Relaxed structures from a DFT study of one Cu atom on free-standing monolayer GaSe with one Se vacancy in the upper face

They can include metastable forms and reference structures, such as a clean host or a free molecule. Learned potentials proposed many of the starting structures, and made any amorphous part.

A slab (CuGa32Se31, net moment 1 μB), relaxed in r2SCAN+rVV10:
64
Lattice="15.0029 0 0 -7.5014 12.9929 0 0 0 19" pbc="T T F"
Se 11.202 0.003 7.091
Se 14.936 0.022 7.108
Se 1.852 3.238 7.146
Se 5.593 3.248 7.144
Se 9.34 3.26 7.129
Se 13.094 3.279 7.087
Se -0.002 6.486 7.138
Se 7.477 6.509 7.143
Se 11.234 6.51 7.129
Se -5.612 9.747 7.099
Se -1.867 9.733 7.139
Se 1.878 9.741 7.137
Se 5.616 9.752 7.141
Se -3.76 12.966 7.109
Se -0.03 12.99 7.132
Se 3.744 6.49 7.166
Ga 1.843 1.044 8.245
Ga 7.515 10.845 8.249
Ga 5.594 1.075 8.286
Ga 9.349 1.088 8.277
Ga 13.045 1.124 8.28
Ga -0.037 4.317 8.289
Ga 3.719 4.318 8.315
Ga 7.469 4.34 8.295
Ga 11.228 4.339 8.274
Ga -1.879 7.567 8.291
Ga 1.863 7.58 8.302
Ga 5.613 7.598 8.314
Ga 9.361 7.596 8.282
Ga -3.747 10.813 8.291
Ga 0.003 10.825 8.292
Ga 3.742 10.853 8.287
Ga 1.875 0.894 10.675
Ga 5.607 1.075 10.719
Ga 9.336 1.098 10.709
Ga 13.04 1.145 10.724
Ga -0.038 4.289 10.722
Ga 3.703 4.29 10.749
Ga 7.457 4.346 10.726
Ga 11.209 4.351 10.705
Ga -1.863 7.551 10.723
Ga 1.873 7.577 10.731
Ga 5.632 7.628 10.748
Ga 9.369 7.582 10.715
Ga -3.706 10.79 10.731
Ga 0.027 10.821 10.723
Ga 3.771 10.872 10.719
Ga 7.677 10.898 10.679
Cu 14.89 0.042 11.667
Se 11.185 0.027 11.897
Se 1.801 3.107 11.852
Se 5.596 3.235 11.893
Se 9.337 3.264 11.867
Se 13.06 3.3 11.904
Se 0.011 6.461 11.88
Se 3.745 6.492 11.888
Se 7.491 6.514 11.89
Se 11.238 6.506 11.876
Se -5.575 9.722 11.913
Se -1.832 9.715 11.883
Se 1.911 9.748 11.879
Se 5.71 9.866 11.851
Se -3.733 12.947 11.907
Se -0.023 12.989 11.878

A slab (CuGa32Se31, net moment 1 μB), relaxed in r2SCAN+rVV10:
64
Lattice="15.0029 0 0 -7.5014 12.9929 0 0 0 19" pbc="T T F"
Cu 13.078 1.113 6.605
Se 7.483 12.952 7.402
Se -5.586 9.719 7.509
Se 5.605 9.7 7.502
Se 3.694 0 7.641
Se 7.466 0.015 7.621
Se 11.204 0.003 7.608
Se 1.854 3.223 7.624
Se 5.594 3.231 7.598
Se -1.883 3.293 7.601
Se 9.344 3.255 7.572
Se -3.747 6.495 7.584
Se 0.008 6.505 7.571
Se 3.738 6.47 7.596
Se 7.491 6.479 7.57
Se -1.864 9.753 7.576
Se 1.877 9.751 7.558
Ga 7.499 10.783 8.636
Ga 7.459 4.327 8.748
Ga 11.196 4.34 8.745
Ga -1.863 7.59 8.738
Ga 1.877 7.593 8.737
Ga 5.619 7.567 8.726
Ga 9.366 7.586 8.713
Ga 0.007 10.824 8.749
Ga 3.774 10.775 8.717
Ga 1.764 1.048 8.788
Ga 5.572 1.078 8.787
Ga 9.326 1.122 8.767
Ga 3.733 4.314 8.778
Ga 0.035 4.368 8.778
Ga -3.753 10.804 8.755
Ga 13.159 1.072 8.997
Ga 9.366 7.588 11.143
Ga 3.845 10.881 11.149
Ga 7.721 11.069 11.086
Ga 1.289 0.702 11.194
Ga 5.52 1.068 11.217
Ga 9.441 1.095 11.203
Ga 3.684 4.268 11.208
Ga 7.461 4.315 11.183
Ga 11.251 4.324 11.179
Ga 0.006 4.356 11.219
Ga -1.847 7.599 11.171
Ga 1.906 7.619 11.169
Ga 5.66 7.632 11.16
Ga -3.732 10.817 11.191
Ga 0.042 10.837 11.179
Ga 13.564 1.091 11.43
Se 5.787 9.881 12.224
Se 7.505 0.014 12.316
Se 11.418 0.044 12.296
Se 1.787 3.097 12.27
Se 9.367 3.262 12.338
Se -3.747 6.512 12.294
Se 0.036 6.54 12.336
Se 3.766 6.509 12.306
Se 7.501 6.497 12.314
Se -5.608 9.732 12.321
Se -1.833 9.756 12.337
Se 1.961 9.796 12.311
Se -3.934 12.978 12.287
Se 5.589 3.237 12.365
Se -1.877 3.333 12.395

A slab (CuGa32Se31, net moment 1 μB), relaxed in r2SCAN+rVV10:
64
Lattice="15.0029 0 0 -7.5014 12.9929 0 0 0 19" pbc="T T F"
Se 7.493 12.785 6.966
Se 1.947 3.351 7.161
Se 13.053 3.355 7.155
Se -0.001 6.58 7.195
Se 5.597 9.693 7.185
Se 9.404 9.694 7.185
Se -1.877 9.761 7.227
Se 1.874 9.761 7.227
Se -3.728 12.974 7.204
Se 3.717 12.975 7.197
Se 7.497 0.017 7.29
Se 5.621 3.241 7.272
Se 9.377 3.242 7.271
Se 3.748 6.476 7.268
Se 7.5 6.467 7.259
Se 11.253 6.478 7.266
Cu -0.002 2.084 7.356
Ga 1.896 0.923 8.404
Ga 13.092 0.932 8.396
Ga 5.602 1.076 8.436
Ga 9.393 1.076 8.434
Ga 7.499 4.314 8.434
Ga -0.001 4.473 8.385
Ga -1.884 7.61 8.4
Ga 1.882 7.61 8.401
Ga 5.628 7.572 8.404
Ga 9.372 7.572 8.403
Ga 7.501 10.705 8.394
Ga -3.766 10.803 8.389
Ga -0.001 10.823 8.41
Ga 3.764 10.805 8.385
Ga 3.803 4.349 8.481
Ga 11.197 4.349 8.478
Ga 1.322 1.002 10.816
Ga 13.654 1.03 10.811
Ga 0 4.42 10.832
Ga -1.884 7.633 10.836
Ga 1.885 7.634 10.836
Ga 5.645 7.593 10.836
Ga 9.357 7.59 10.834
Ga 0.001 10.845 10.838
Ga -3.813 10.854 10.824
Ga 3.817 10.858 10.819
Ga 7.514 11.019 10.835
Ga 5.507 1.07 10.869
Ga 9.49 1.072 10.867
Ga 3.722 4.308 10.898
Ga 7.498 4.296 10.868
Ga 11.274 4.313 10.894
Se 3.482 0.035 11.91
Se 11.518 0.039 11.908
Se 1.804 3.226 11.946
Se 7.5 0.021 11.967
Se -1.813 3.24 11.951
Se 5.603 3.229 12.034
Se 9.395 3.23 12.032
Se -3.744 6.514 11.988
Se 3.743 6.513 11.989
Se 7.5 6.477 11.997
Se 0.001 6.575 11.996
Se -1.905 9.802 11.984
Se 1.911 9.805 11.982
Se 5.673 9.769 11.969
Se 9.338 9.76 11.975

A slab (CuGa32Se31, net moment 1 μB), relaxed in r2SCAN+rVV10:
64
Lattice="15.0029 0 0 -7.5014 12.9929 0 0 0 19" pbc="T T F"
Se 0.092 0.187 6.94
Se 11.096 0.006 7.099
Se -1.91 3.352 7.131
Se 1.902 3.257 7.238
Se -0.003 6.485 7.229
Se 5.608 9.626 7.22
Se -1.88 9.729 7.24
Se 1.818 9.694 7.195
Se -3.719 12.978 7.225
Se 5.631 3.257 7.277
Se 9.355 3.26 7.264
Se 3.77 6.491 7.301
Se 7.494 6.511 7.29
Se 11.218 6.529 7.28
Se -5.614 9.77 7.252
Se -0.009 12.991 7.267
Cu 5.676 11.941 7.384
Ga 13.125 1.245 8.316
Ga 1.912 1.081 8.402
Ga 5.615 1.085 8.418
Ga 9.323 1.115 8.448
Ga -0.001 4.322 8.371
Ga 3.747 4.317 8.442
Ga 7.495 4.345 8.445
Ga 11.241 4.351 8.405
Ga -1.869 7.571 8.413
Ga 1.857 7.553 8.416
Ga -3.719 10.834 8.431
Ga -0.015 10.808 8.405
Ga 3.63 10.757 8.39
Ga 5.633 7.514 8.527
Ga 9.356 7.616 8.458
Ga 7.65 10.944 8.464
Ga 1.766 0.761 10.838
Ga 13.249 0.79 10.755
Ga 5.618 1.08 10.848
Ga -0.009 4.22 10.802
Ga 11.281 4.271 10.839
Ga -1.859 7.533 10.843
Ga 1.858 7.531 10.85
Ga 0 10.788 10.841
Ga 3.724 10.798 10.831
Ga 7.533 11.628 10.847
Ga 9.374 1.084 10.866
Ga 3.723 4.263 10.873
Ga 7.496 4.366 10.879
Ga 5.657 7.667 10.94
Ga 9.345 7.684 10.889
Ga -3.737 10.801 10.869
Se 1.817 3.044 11.925
Se 13.163 3.049 11.908
Se -5.712 9.905 11.946
Se 5.724 9.939 11.884
Se 5.631 3.24 12.023
Se 9.379 3.25 12.009
Se -0.002 6.391 11.98
Se 3.744 6.48 12.009
Se 11.247 6.479 11.975
Se -1.858 9.693 12.006
Se 1.868 9.698 12.002
Se -3.721 12.963 12.022
Se -0.001 12.966 11.988
Se 3.742 12.965 11.954
Se 7.512 6.532 12.06

A slab (CuGa32Se31, net moment 1 μB), relaxed in r2SCAN+rVV10:
64
Lattice="15.0029 0 0 -7.5014 12.9929 0 0 0 19" pbc="T T F"
Se -5.554 9.69 7.039
Se 1.865 3.29 7.089
Se 3.744 6.495 7.148
Se 5.576 9.723 7.073
Se -3.677 12.96 7.052
Se 7.533 0.003 7.171
Se -1.856 3.235 7.175
Se 5.627 3.245 7.16
Se 9.392 3.238 7.181
Se -0.001 6.486 7.174
Se 7.504 6.493 7.157
Se 11.268 6.463 7.167
Se -1.861 9.736 7.151
Se 1.88 9.749 7.172
Se -7.424 12.939 7.243
Se 3.767 12.981 7.169
Ga 5.628 1.065 8.299
Ga 9.398 1.075 8.341
Ga 13.134 1.074 8.307
Ga 2.055 1.153 8.29
Ga 0.02 4.318 8.334
Ga 3.735 4.33 8.296
Ga 7.503 4.329 8.315
Ga 11.268 4.314 8.34
Ga -1.873 7.578 8.318
Ga 1.876 7.578 8.317
Ga 5.616 7.59 8.291
Ga 9.395 7.583 8.292
Ga 7.527 10.613 8.279
Ga -3.755 10.826 8.268
Ga 0.001 10.825 8.318
Ga 3.772 10.813 8.326
Cu 14.941 0.039 9.817
Ga 5.572 1.079 10.736
Ga 1.808 1.167 10.741
Ga 3.735 4.332 10.733
Ga 7.498 4.332 10.743
Ga -1.894 7.599 10.745
Ga 1.867 7.587 10.748
Ga 5.619 7.595 10.727
Ga 9.354 7.626 10.729
Ga -0.024 10.835 10.745
Ga 7.406 10.837 10.725
Ga -3.815 10.863 10.709
Ga 9.386 1.084 10.775
Ga 13.137 1.091 10.819
Ga 0.008 4.333 10.772
Ga 11.253 4.327 10.775
Ga 3.76 10.823 10.765
Se 3.663 0.021 11.891
Se 7.479 0.009 11.899
Se 5.613 3.249 11.886
Se 9.372 3.252 11.924
Se -0.018 6.515 11.905
Se 3.747 6.502 11.89
Se 7.494 6.508 11.88
Se 11.233 6.514 11.898
Se 5.607 9.73 11.944
Se -1.927 9.777 11.879
Se 1.857 9.757 11.902
Se 9.317 9.803 11.888
Se -1.854 3.236 11.961
Se 1.877 3.28 11.952
Se 3.785 12.984 11.955

A slab (CuGa32Se31, net moment 1 μB), relaxed in r2SCAN+rVV10:
64
Lattice="15.0029 0 0 -7.5014 12.9929 0 0 0 19" pbc="T T F"
Se -5.551 9.661 7.011
Se -3.641 12.968 7.013
Se 1.837 3.336 7.059
Se 5.531 9.732 7.056
Se 7.532 0.013 7.161
Se 5.604 3.264 7.177
Se 9.372 3.25 7.208
Se -0.021 6.504 7.189
Se 3.714 6.517 7.156
Se 7.476 6.507 7.176
Se 11.256 6.463 7.163
Se -1.87 9.74 7.17
Se 1.857 9.758 7.187
Se 11.29 0.034 7.301
Se 13.116 3.198 7.303
Se -7.399 12.932 7.511
Ga 2.136 1.207 8.192
Ga 7.523 10.536 8.192
Ga -3.769 10.836 8.244
Ga 5.654 1.075 8.291
Ga -0.047 4.322 8.336
Ga 7.489 4.337 8.329
Ga 3.702 4.355 8.297
Ga -1.899 7.573 8.327
Ga 1.841 7.599 8.333
Ga 5.58 7.609 8.296
Ga 9.397 7.559 8.29
Ga -0.007 10.85 8.325
Ga 3.735 10.871 8.333
Ga 9.397 1.077 8.358
Cu 13.163 1.062 8.398
Ga 11.266 4.315 8.359
Ga 14.845 0.091 10.052
Ga 1.993 1.25 10.628
Ga 7.415 10.642 10.628
Ga 5.575 1.092 10.73
Ga 12.745 1.304 10.687
Ga 3.691 4.36 10.737
Ga 5.571 7.616 10.736
Ga 9.342 7.618 10.73
Ga -3.825 10.868 10.684
Ga 9.268 1.123 10.788
Ga -0.042 4.351 10.77
Ga 7.453 4.358 10.754
Ga 11.162 4.404 10.789
Ga -1.923 7.599 10.757
Ga 1.829 7.606 10.763
Ga -0.042 10.858 10.755
Ga 3.712 10.851 10.767
Se 3.669 0.023 11.883
Se 7.416 0.017 11.947
Se 5.564 3.264 11.884
Se -0.047 6.526 11.929
Se 3.711 6.519 11.911
Se 7.456 6.541 11.883
Se 11.193 6.561 11.948
Se -1.953 9.789 11.869
Se 1.825 9.771 11.928
Se 9.314 9.803 11.884
Se 11.158 0.024 11.985
Se 1.833 3.272 11.954
Se 9.305 3.289 11.959
Se 13.058 3.316 11.989
Se 5.583 9.768 11.954

A slab (CuGa32Se31, net moment 1 μB), relaxed in r2SCAN+rVV10:
64
Lattice="15.0029 0 0 -7.5014 12.9929 0 0 0 19" pbc="T T F"
Se -7.414 12.883 6.949
Se -5.574 9.684 7.097
Se 5.569 9.672 7.132
Se 3.767 0.022 7.216
Se 5.62 3.246 7.237
Se 1.829 3.27 7.224
Se -3.741 6.502 7.241
Se -0.032 6.518 7.242
Se 3.707 6.462 7.232
Se 7.506 6.461 7.227
Se 1.848 9.735 7.207
Se -1.87 9.766 7.226
Se 3.747 12.928 7.177
Se 7.543 0.03 7.286
Se 9.407 3.249 7.271
Se 13.121 3.224 7.529
Ga 7.516 10.731 8.2
Ga 13.251 0.689 8.287
Ga 1.814 1.054 8.304
Ga 5.607 7.54 8.348
Ga -3.776 10.829 8.336
Ga 5.629 1.09 8.408
Ga 9.453 1.085 8.433
Ga 3.729 4.301 8.394
Ga 7.5 4.307 8.407
Ga -1.892 7.614 8.416
Ga 1.853 7.592 8.392
Ga 9.372 7.591 8.364
Ga 0.003 10.835 8.399
Ga 3.741 10.766 8.373
Ga 0.072 4.417 8.489
Ga 11.179 4.407 8.503
Cu 13.374 2.414 9.859
Ga 7.321 10.879 10.642
Ga 13.902 0.252 10.787
Ga 1.549 1.122 10.765
Ga 5.587 1.106 10.837
Ga 3.712 4.3 10.828
Ga 7.51 4.301 10.842
Ga 5.599 7.526 10.776
Ga 1.857 7.644 10.828
Ga 9.31 7.682 10.801
Ga 3.755 10.83 10.815
Ga -3.845 10.899 10.763
Ga -0.012 10.874 10.826
Ga 9.57 1.09 10.866
Ga 0.024 4.496 10.929
Ga 11.206 4.476 10.932
Ga -1.916 7.678 10.855
Se 7.552 0.05 11.949
Se 3.559 0.073 11.878
Se 7.488 6.495 11.95
Se 5.61 9.679 11.924
Se 9.218 9.905 11.887
Se 4.036 12.973 11.928
Se 1.823 3.24 12.011
Se 5.604 3.259 12.001
Se 9.392 3.25 12.038
Se -1.882 3.378 11.968
Se 3.711 6.485 11.957
Se -3.823 6.671 12.036
Se 1.868 9.799 11.989
Se -1.949 9.865 11.961
Se -0.018 6.653 12.051

A slab (CuGa32Se31, net moment 1 μB), relaxed in r2SCAN+rVV10:
64
Lattice="15.0029 0 0 -7.5014 12.9929 0 0 0 19" pbc="T T F"
Se 7.502 12.889 6.935
Se 2.002 3.342 7.131
Se 12.995 3.346 7.13
Se -3.669 12.944 7.147
Se 3.669 12.946 7.148
Se -0.001 6.546 7.186
Se -1.876 9.728 7.247
Se 1.872 9.729 7.247
Se 5.639 3.272 7.275
Se 9.36 3.272 7.276
Se 3.781 6.517 7.302
Se 7.5 6.529 7.298
Se 11.219 6.517 7.304
Se 5.645 9.778 7.326
Se 9.354 9.779 7.327
Se -0.001 12.987 7.26
Cu -0.005 2.165 7.387
Ga 1.984 0.975 8.331
Ga 13.018 0.973 8.335
Ga 5.624 1.084 8.399
Ga 9.376 1.084 8.4
Ga 7.499 4.365 8.449
Ga -0.004 4.455 8.369
Ga -1.875 7.581 8.421
Ga 1.872 7.581 8.421
Ga -3.725 10.827 8.432
Ga -0.002 10.809 8.411
Ga 3.721 10.827 8.432
Ga 3.815 4.374 8.484
Ga 11.184 4.373 8.486
Ga 5.643 7.62 8.479
Ga 9.357 7.62 8.48
Ga 7.499 10.92 8.506
Ga 1.754 0.726 10.797
Ga 13.248 0.725 10.803
Ga 5.611 1.079 10.831
Ga 9.389 1.078 10.832
Ga -0.002 4.246 10.796
Ga -0.002 10.792 10.844
Ga 3.73 4.277 10.901
Ga 11.269 4.277 10.903
Ga 7.5 4.376 10.883
Ga -1.86 7.536 10.856
Ga 1.857 7.536 10.856
Ga 5.658 7.681 10.909
Ga 9.341 7.682 10.91
Ga -3.736 10.815 10.871
Ga 3.732 10.815 10.87
Ga 7.501 11.577 10.868
Se 1.816 3.033 11.865
Se 13.184 3.032 11.867
Se 5.634 3.235 12.02
Se 9.365 3.235 12.02
Se -0.001 6.395 11.995
Se 3.747 6.489 12.01
Se 11.253 6.49 12.011
Se -1.863 9.699 12.011
Se 1.859 9.699 12.01
Se -5.712 9.92 11.956
Se 5.708 9.919 11.954
Se -3.723 12.976 12.017
Se -0.002 12.978 11.966
Se 3.72 12.975 12.018
Se 7.5 6.537 12.065

A slab (CuGa32Se31, net moment 1 μB), relaxed in r2SCAN+rVV10:
64
Lattice="15.0029 0 0 -7.5014 12.9929 0 0 0 19" pbc="T T F"
Se -5.552 9.667 7.013
Se -3.643 12.973 7.013
Se 1.834 3.341 7.058
Se 5.528 9.738 7.058
Se 7.529 0.018 7.162
Se 5.601 3.269 7.177
Se 9.369 3.256 7.208
Se -0.024 6.509 7.188
Se 3.711 6.522 7.158
Se 7.473 6.513 7.177
Se 11.252 6.468 7.162
Se -1.872 9.746 7.17
Se 1.855 9.764 7.188
Se 11.287 0.04 7.303
Se 13.113 3.203 7.303
Se -7.401 12.938 7.511
Ga 2.135 1.214 8.193
Ga 7.521 10.543 8.191
Ga -3.771 10.843 8.246
Ga 5.651 1.08 8.291
Ga -0.049 4.327 8.335
Ga 7.486 4.343 8.329
Ga 3.699 4.359 8.296
Ga -1.902 7.578 8.326
Ga 1.838 7.604 8.333
Ga 5.578 7.615 8.297
Ga 9.394 7.564 8.291
Ga -0.009 10.855 8.326
Ga 3.732 10.876 8.336
Ga 9.394 1.084 8.36
Cu 13.162 1.066 8.399
Ga 11.262 4.32 8.359
Ga 14.844 0.095 10.052
Ga 1.991 1.254 10.628
Ga 7.412 10.645 10.627
Ga 5.573 1.097 10.73
Ga 12.743 1.308 10.686
Ga 3.687 4.363 10.737
Ga 5.568 7.621 10.737
Ga 9.34 7.623 10.73
Ga -3.826 10.874 10.686
Ga 9.265 1.129 10.79
Ga -0.044 4.356 10.77
Ga 7.45 4.364 10.755
Ga 11.158 4.409 10.79
Ga -1.926 7.603 10.756
Ga 1.825 7.611 10.763
Ga -0.044 10.863 10.756
Ga 3.709 10.857 10.77
Se 3.667 0.029 11.885
Se 7.413 0.022 11.948
Se 5.561 3.269 11.884
Se -0.05 6.531 11.93
Se 3.708 6.523 11.909
Se 7.454 6.547 11.883
Se 11.191 6.567 11.948
Se -1.955 9.793 11.869
Se 1.822 9.775 11.93
Se 9.312 9.808 11.884
Se 11.156 0.03 11.987
Se 1.83 3.277 11.955
Se 9.301 3.295 11.96
Se 13.056 3.321 11.987
Se 5.581 9.774 11.955

A slab (CuGa32Se31, net moment 1 μB), relaxed in r2SCAN+rVV10:
64
Lattice="15.0029 0 0 -7.5014 12.9929 0 0 0 19" pbc="T T F"
Se -7.445 12.954 6.867
Se 3.789 0.008 7.011
Se -5.59 9.699 6.991
Se 5.574 9.704 7.001
Se 3.753 12.962 7.025
Se 7.522 0.011 7.105
Se 9.414 3.247 7.126
Se 1.827 3.279 7.117
Se 5.634 3.25 7.086
Se -0.025 6.484 7.119
Se 3.726 6.484 7.07
Se 7.508 6.473 7.072
Se -1.879 9.74 7.068
Se 1.847 9.735 7.058
Se 13.154 3.19 7.21
Se 11.269 6.451 7.151
Ga 1.866 1.041 8.126
Ga 7.501 10.802 8.059
Ga 13.201 0.928 8.203
Ga 5.626 1.08 8.233
Ga 9.43 1.064 8.246
Ga 3.741 4.322 8.216
Ga 1.86 7.586 8.237
Ga 5.62 7.563 8.202
Ga 9.373 7.58 8.23
Ga -3.763 10.838 8.179
Ga -0.011 10.823 8.235
Ga 3.732 10.814 8.209
Ga 7.517 4.32 8.254
Ga 11.28 4.293 8.335
Ga -0.02 4.352 8.349
Ga -1.879 7.597 8.274
Ga 13.596 0.29 10.525
Ga 7.288 10.925 10.512
Ga 1.778 1.077 10.57
Ga 3.769 4.347 10.64
Ga 5.618 7.549 10.633
Ga -3.832 10.886 10.61
Ga 5.607 1.101 10.666
Ga 9.497 1.071 10.676
Ga 7.53 4.318 10.686
Ga 1.868 7.641 10.667
Ga -1.912 7.656 10.704
Ga 9.324 7.658 10.66
Ga 3.717 10.821 10.652
Ga -0.037 10.852 10.666
Ga 11.292 4.321 10.767
Ga -0.061 4.513 10.787
Cu -0.169 1.948 11.575
Se 9.214 9.91 11.72
Se 3.638 0.049 11.787
Se 7.528 0.028 11.799
Se 5.617 3.259 11.831
Se 3.73 6.5 11.811
Se 7.493 6.501 11.817
Se 11.201 6.574 11.833
Se 5.588 9.702 11.787
Se -1.964 9.837 11.82
Se 1.847 9.79 11.834
Se 3.93 12.971 11.782
Se 9.391 3.222 11.868
Se 1.868 3.317 11.897
Se 0.002 6.666 11.897
Se -1.849 3.498 12.133

A slab (CuGa32Se31, net moment 1 μB), relaxed in r2SCAN+rVV10:
64
Lattice="15.0029 0 0 -7.5014 12.9929 0 0 0 19" pbc="T T F"
Se -5.596 9.698 7.023
Se -3.697 12.989 7.025
Se 7.526 0.019 7.145
Se 1.838 3.318 7.062
Se 5.609 3.265 7.132
Se -0.032 6.5 7.149
Se 3.718 6.514 7.114
Se 7.479 6.501 7.133
Se 11.249 6.465 7.146
Se -1.881 9.747 7.128
Se 5.546 9.739 7.061
Se 1.855 9.769 7.144
Se 11.284 0.031 7.238
Se 9.375 3.249 7.179
Se 13.115 3.204 7.238
Se -7.468 12.972 7.182
Ga 1.98 1.147 8.163
Ga 7.498 10.701 8.163
Ga -3.776 10.84 8.223
Ga 5.628 1.088 8.267
Ga -0.02 4.342 8.332
Ga 7.486 4.338 8.301
Ga 3.716 4.351 8.265
Ga -1.902 7.585 8.303
Ga 1.847 7.596 8.288
Ga 5.592 7.595 8.265
Ga 9.374 7.574 8.267
Ga -0.018 10.846 8.3
Ga 3.729 10.835 8.33
Ga 9.372 1.096 8.365
Ga 11.237 4.328 8.365
Ga 13.173 1.055 8.452
Ga 14.681 0.183 10.501
Ga 1.944 1.249 10.605
Ga 7.393 10.683 10.604
Ga 5.582 1.098 10.703
Ga 7.481 4.341 10.729
Ga 3.714 4.364 10.701
Ga -1.922 7.608 10.733
Ga 1.828 7.608 10.717
Ga 5.579 7.592 10.701
Ga 9.341 7.61 10.703
Ga -3.825 10.869 10.657
Ga -0.048 10.853 10.73
Ga 9.353 1.086 10.798
Cu 12.701 1.332 10.786
Ga -0.074 4.354 10.765
Ga 11.236 4.351 10.799
Ga 3.693 10.88 10.763
Se 3.651 0.035 11.834
Se -1.962 9.795 11.85
Se 9.296 9.813 11.835
Se 7.422 0.018 11.899
Se 1.847 3.29 11.897
Se 5.579 3.266 11.857
Se 9.332 3.273 11.926
Se -0.037 6.544 11.888
Se 3.71 6.519 11.869
Se 7.463 6.526 11.856
Se 11.196 6.556 11.901
Se 5.576 9.747 11.894
Se 1.816 9.754 11.89
Se -1.898 3.317 11.977
Se 3.682 12.978 11.973

A slab (CuGa32Se31, net moment 1 μB), relaxed in r2SCAN+rVV10:
64
Lattice="15.0029 0 0 -7.5014 12.9929 0 0 0 19" pbc="T T F"
Se 0.048 0.029 7.109
Se 3.786 0.003 7.09
Se -1.87 3.241 7.144
Se 9.392 3.25 7.145
Se 1.894 3.28 7.09
Se 5.646 3.261 7.131
Se -0.013 6.486 7.139
Se 3.754 6.511 7.132
Se 7.509 6.511 7.145
Se -1.892 9.741 7.139
Se 1.852 9.732 7.14
Se -5.631 9.754 7.143
Se 5.597 9.75 7.104
Se 0.014 12.99 7.132
Se 3.74 12.967 7.105
Se 11.242 6.492 7.167
Ga 13.136 1.048 8.246
Ga 7.474 10.853 8.245
Ga 1.944 1.124 8.28
Ga 5.638 1.088 8.277
Ga 9.392 1.076 8.286
Ga 0.02 4.316 8.29
Ga 3.76 4.34 8.277
Ga 7.517 4.341 8.297
Ga 11.267 4.32 8.316
Ga -1.879 7.579 8.304
Ga 1.863 7.566 8.294
Ga 5.627 7.597 8.286
Ga 9.374 7.599 8.316
Ga -0.018 10.826 8.293
Ga 3.73 10.816 8.291
Ga -3.755 10.855 8.289
Ga 13.102 0.888 10.675
Ga 1.958 1.133 10.724
Ga 5.654 1.098 10.709
Ga 9.378 1.076 10.719
Ga 0.021 4.284 10.722
Ga 3.777 4.35 10.709
Ga 7.528 4.348 10.728
Ga 1.847 7.55 10.725
Ga -1.887 7.574 10.732
Ga 5.619 7.585 10.718
Ga 9.356 7.629 10.75
Ga -0.041 10.82 10.725
Ga 3.689 10.793 10.732
Ga -3.783 10.872 10.721
Ga 7.317 10.904 10.675
Ga 11.284 4.291 10.75
Cu 0.091 0.053 11.665
Se 3.812 0.024 11.902
Se 13.184 3.105 11.852
Se 9.39 3.236 11.893
Se 1.926 3.292 11.902
Se 5.651 3.264 11.869
Se -0.025 6.457 11.881
Se 3.75 6.507 11.879
Se 7.496 6.516 11.892
Se 11.242 6.493 11.889
Se -1.924 9.745 11.881
Se 1.818 9.713 11.884
Se 5.564 9.731 11.91
Se 9.279 9.867 11.852
Se 3.708 12.948 11.91
Se 0.008 12.989 11.879

A slab (CuGa32Se31, net moment 1 μB), relaxed in r2SCAN+rVV10:
64
Lattice="15.0029 0 0 -7.5014 12.9929 0 0 0 19" pbc="T T F"
Cu 13.185 1.036 6.665
Se -7.37 12.904 7.287
Se 3.771 0.003 7.504
Se 5.635 3.24 7.534
Se 9.381 3.232 7.546
Se 1.873 3.289 7.462
Se -0.023 6.5 7.524
Se 3.734 6.493 7.527
Se 7.502 6.473 7.533
Se -1.894 9.741 7.524
Se 1.848 9.742 7.524
Se 5.58 9.707 7.465
Se 9.371 9.706 7.506
Se 7.516 0.002 7.567
Se 11.246 6.463 7.568
Se 13.138 3.213 7.684
Se 3.775 12.98 7.683
Ga 1.869 1.115 8.612
Ga 7.458 10.799 8.616
Ga 5.616 1.075 8.702
Ga 3.75 4.324 8.671
Ga 7.499 4.319 8.706
Ga 0.075 4.365 8.729
Ga -1.888 7.585 8.706
Ga 1.853 7.579 8.686
Ga 5.622 7.562 8.671
Ga 9.366 7.572 8.703
Ga 3.746 10.725 8.729
Ga -3.776 10.828 8.668
Ga -0.024 10.815 8.705
Ga 9.349 1.11 8.765
Ga 11.202 4.321 8.766
Ga 13.257 0.994 9.047
Ga 5.564 1.083 11.133
Ga 1.592 1.158 11.078
Ga 3.748 4.323 11.103
Ga 7.531 4.301 11.142
Ga -1.913 7.605 11.138
Ga 1.839 7.586 11.121
Ga 5.62 7.563 11.103
Ga 9.333 7.613 11.135
Ga -0.053 10.826 11.136
Ga -3.847 10.869 11.092
Ga 7.28 11.019 11.083
Ga 9.473 1.049 11.197
Ga 11.317 4.243 11.198
Ga -0.008 4.343 11.168
Ga 3.722 10.808 11.168
Ga 13.945 0.592 11.356
Se 3.559 0.054 12.198
Se -1.773 3.087 12.239
Se 3.731 6.494 12.25
Se 9.222 9.865 12.199
Se 3.927 12.964 12.239
Se 7.483 -0.001 12.278
Se 5.621 3.249 12.277
Se 9.4 3.22 12.335
Se 1.885 3.28 12.292
Se -0.036 6.523 12.293
Se 7.486 6.48 12.279
Se 11.231 6.492 12.279
Se 1.821 9.741 12.293
Se 5.589 9.699 12.292
Se -1.969 9.785 12.273
